Relaxed structures: K(110) on N-ended TaN(11−21) (ε-TaN structure)

The metal film is strained to fit the substrate, and the learned potential PET-MAD placed it. DFT then relaxed the substrate's upper half and the film's two nearest planes, with the rest of the film rigid.

The strained film alone (28 K atoms), relaxed in r2SCAN+rVV10:
28
Lattice="-11.8929 0 0 4.2553 -11.7721 0 0 0 33.069" pbc="T T F"
K -1.209 -8.145 16.121
K -5.633 -9.865 16.221
K 0.2 -3.251 16.206
K -4.215 -4.857 16.33
K -7.362 -1.759 16.286
K -8.797 -6.75 16.375
K -2.911 -0.027 16.355
K -2.48 -10.782 19.952
K -0.977 -5.774 19.985
K -11.241 -0.668 19.951
K 1.937 -9.144 20.109
K -5.447 -7.43 20.079
K -8.389 -4.101 20.087
K -3.878 -2.415 20.136
K -6.108 -10.109 23.751
K -1.619 -8.427 23.751
K -9.023 -6.745 23.751
K -4.534 -5.064 23.751
K -0.044 -3.382 23.751
K -7.448 -1.7 23.751
K -2.959 -0.019 23.751
K -2.406 -10.95 27.5
K 2.083 -9.268 27.5
K -5.321 -7.586 27.5
K -0.832 -5.905 27.5
K -8.236 -4.223 27.5
K -3.746 -2.541 27.5
K -11.15 -0.859 27.5

The substrate's slab alone (60 N and 60 Ta atoms), relaxed in r2SCAN+rVV10:
120
Lattice="-11.8929 0 0 4.2553 -11.7721 0 0 0 33.069" pbc="T T F"
N -4.585 -11.186 5.503
N 1.361 -11.186 5.503
Ta -6.702 -10.635 5.503
Ta -0.755 -10.635 5.503
N -7.808 -8.825 5.5
N -1.861 -8.825 5.5
Ta -8.051 -6.651 5.502
Ta -2.104 -6.651 5.502
N -9.686 -5.3 5.503
N -3.74 -5.3 5.503
Ta -5.856 -4.749 5.503
Ta 0.09 -4.749 5.503
N -6.962 -2.939 5.5
N -1.016 -2.939 5.5
Ta -7.205 -0.765 5.502
Ta -1.259 -0.765 5.502
N -6.033 -6.763 5.946
N -0.087 -6.763 5.946
N -11.134 -0.877 5.946
N -5.188 -0.877 5.946
Ta -3.62 -9.545 6.273
Ta 2.326 -9.545 6.273
Ta -8.721 -3.659 6.273
Ta -2.775 -3.659 6.273
Ta -6.646 -8.32 7.27
Ta -0.699 -8.32 7.27
Ta -4.402 -6.379 7.268
Ta 1.544 -6.379 7.268
Ta -5.8 -2.434 7.27
Ta 0.146 -2.434 7.27
Ta -9.503 -0.493 7.268
Ta -3.557 -0.493 7.268
N -6.428 -10.461 7.514
N -0.482 -10.461 7.514
N -8.26 -6.898 7.514
N -2.314 -6.898 7.514
N -5.583 -4.575 7.514
N 0.364 -4.575 7.514
N -7.414 -1.012 7.514
N -1.468 -1.012 7.514
N -4.545 -8.475 7.776
N 1.401 -8.475 7.776
N -9.646 -2.589 7.776
N -3.699 -2.589 7.776
Ta -2.27 -11.103 8.24
Ta 3.677 -11.103 8.24
Ta -7.371 -5.217 8.24
Ta -1.424 -5.217 8.24
Ta -5.237 -9.967 9.216
Ta 0.709 -9.967 9.216
Ta -8.92 -8.005 9.216
Ta -2.973 -8.005 9.216
Ta -10.338 -4.081 9.216
Ta -4.392 -4.081 9.216
Ta -8.074 -2.119 9.216
Ta -2.128 -2.119 9.216
N -6.835 -8.531 9.424
N -0.889 -8.531 9.424
N -4.168 -6.219 9.424
N 1.778 -6.219 9.424
N -5.99 -2.645 9.424
N -0.043 -2.645 9.424
N -9.269 -0.333 9.424
N -3.323 -0.333 9.424
N -3.153 -10.085 9.768
N 2.793 -10.085 9.768
N -8.254 -4.199 9.768
N -2.308 -4.199 9.768
Ta -5.948 -6.871 10.219
Ta -0.002 -6.871 10.219
Ta -11.049 -0.985 10.219
Ta -5.103 -0.985 10.219
Ta -3.793 -11.633 11.139
Ta 2.153 -11.633 11.139
Ta -7.472 -9.669 11.135
Ta -1.525 -9.669 11.135
Ta -8.894 -5.747 11.139
Ta -2.948 -5.747 11.139
Ta -6.626 -3.783 11.135
Ta -0.68 -3.783 11.135
N -8.727 -7.858 11.34
N -2.781 -7.858 11.34
N -7.881 -1.972 11.34
N -1.935 -1.972 11.34
N -5.409 -10.207 11.389
N 0.538 -10.207 11.389
N -4.563 -4.321 11.389
N 1.383 -4.321 11.389
N -1.743 -11.697 11.774
N 4.204 -11.697 11.774
N -6.844 -5.811 11.774
N -0.897 -5.811 11.774
Ta -4.552 -8.541 12.163
Ta 1.394 -8.541 12.163
Ta -9.653 -2.655 12.163
Ta -3.707 -2.655 12.163
Ta -5.996 -11.587 13.055
Ta -0.05 -11.587 13.055
Ta -7.533 -7.543 13.136
Ta -1.587 -7.543 13.136
Ta -5.151 -5.701 13.055
Ta 0.796 -5.701 13.055
Ta -6.688 -1.657 13.136
Ta -0.741 -1.657 13.136
N -9.071 -5.937 13.3
N -3.124 -5.937 13.3
N -8.225 -0.051 13.3
N -2.279 -0.051 13.3
Ta -2.612 -10.36 13.618
Ta 3.334 -10.36 13.618
N -5.538 -7.558 13.563
N 0.408 -7.558 13.563
Ta -7.713 -4.474 13.618
Ta -1.767 -4.474 13.618
N -10.639 -1.672 13.563
N -4.693 -1.672 13.563
N -8.587 -8.612 14.319
N -2.641 -8.612 14.319
N -7.741 -2.726 14.319
N -1.795 -2.726 14.319

The strained film alone (28 K atoms), relaxed in r2SCAN+rVV10:
28
Lattice="-11.8929 0 0 4.2553 -11.7721 0 0 0 33.069" pbc="T T F"
K -6.169 -10.179 16.443
K -1.68 -8.497 16.443
K -9.084 -6.815 16.443
K -4.595 -5.133 16.443
K -0.105 -3.452 16.443
K -7.509 -1.77 16.443
K -3.02 -0.088 16.443
K -2.475 -11.019 20.288
K 2.015 -9.337 20.288
K -5.389 -7.655 20.288
K -0.9 -5.974 20.288
K -8.304 -4.292 20.288
K -3.815 -2.61 20.288
K -11.219 -0.928 20.288
K -6.172 -10.18 23.983
K -1.683 -8.498 23.983
K -9.087 -6.816 23.983
K -4.598 -5.135 23.983
K -0.109 -3.453 23.983
K -7.513 -1.771 23.983
K -3.024 -0.09 23.983
K -2.47 -11.021 27.732
K 2.019 -9.339 27.732
K -5.385 -7.657 27.732
K -0.896 -5.976 27.732
K -8.3 -4.294 27.732
K -3.811 -2.612 27.732
K -11.215 -0.93 27.732
